Relaxed surfaces of Bi2AlYO6 (R3)

Miller indices refer to the conventional cell with roughly a = 5.7 Å, c = 14.1 Å. A slab's termination, or an adsorbate's site, needn't be the most stable one. Unless it was free, the lattice is the bulk crystal's, which may come from another functional.

A (01-12) slab (3 Al, 6 Bi, 18 O and 3 Y atoms), relaxed in r2SCAN with the first 10 atoms held:
30
Lattice="5.717 0 0 0 5.8028 0 0 0 25.8069" pbc="T T F"
O 5.328 2.544 11.722
O 3.315 5.43 12.018
Bi 0 0.324 12.21
Bi 2.859 3.225 12.21
O 1.408 4.45 13.435
O 1.635 1.315 13.498
Al 2.859 5.706 13.926
Y 0 2.898 13.991
O 4.47 0.932 14.052
O 3.853 4 14.085
O 2.116 5.285 7.858
O 0.573 2.469 8.019
Bi 0.061 0.219 8.149
Bi 2.599 3.132 8.102
O 4.122 1.683 9.376
O 4.72 4.38 9.483
Al 5.658 2.774 9.832
Y 2.924 5.764 9.907
O 0.885 0.911 10.03
O 1.76 3.628 10.065
O 2.561 5.552 15.874
O 0.357 2.558 16.039
Bi 5.542 0.383 16.332
Bi 2.858 3.334 16.282
O 4.209 1.592 17.608
O 4.418 4.238 17.666
Al 0.029 2.906 17.762
O 1.457 4.024 17.994
Y 2.659 0.071 18.095
O 0.958 1.326 18.195

A (0001) slab (3 Al, 6 Bi, 18 O and 3 Y atoms), relaxed in r2SCAN with the first 10 atoms held:
30
Lattice="5.717 0 0 -2.8585 4.9511 0 0 0 28.9874" pbc="T T F"
Al 0 3.301 12.423
O -0.389 1.664 13.34
O 1.612 3.782 13.34
O -1.223 4.456 13.34
Bi 2.859 1.65 14.178
Y 0 0 14.922
O 3.853 0.549 15.882
O 1.408 1.34 15.882
O 3.315 3.062 15.882
Bi 0 3.301 16.565
Al 0 0 8.477
O 1.647 0.291 8.681
O 4.642 1.281 8.681
O 2.287 3.38 8.681
Bi 0 3.301 9.407
Y 2.859 1.65 9.981
O 1.013 2.163 11.145
O -1.492 2.992 11.145
O 0.479 4.747 11.145
Bi 0 0 11.75
Al 2.859 1.65 17.146
O -1.157 2.018 18.129
O 1.689 2.94 18.129
O -0.532 4.944 18.129
Bi 0 0 18.987
Y 0 3.301 19.693
O 3.92 0.089 20.579
O 0.975 1.512 20.579
O 3.68 3.351 20.579
Bi 2.859 1.65 21.478
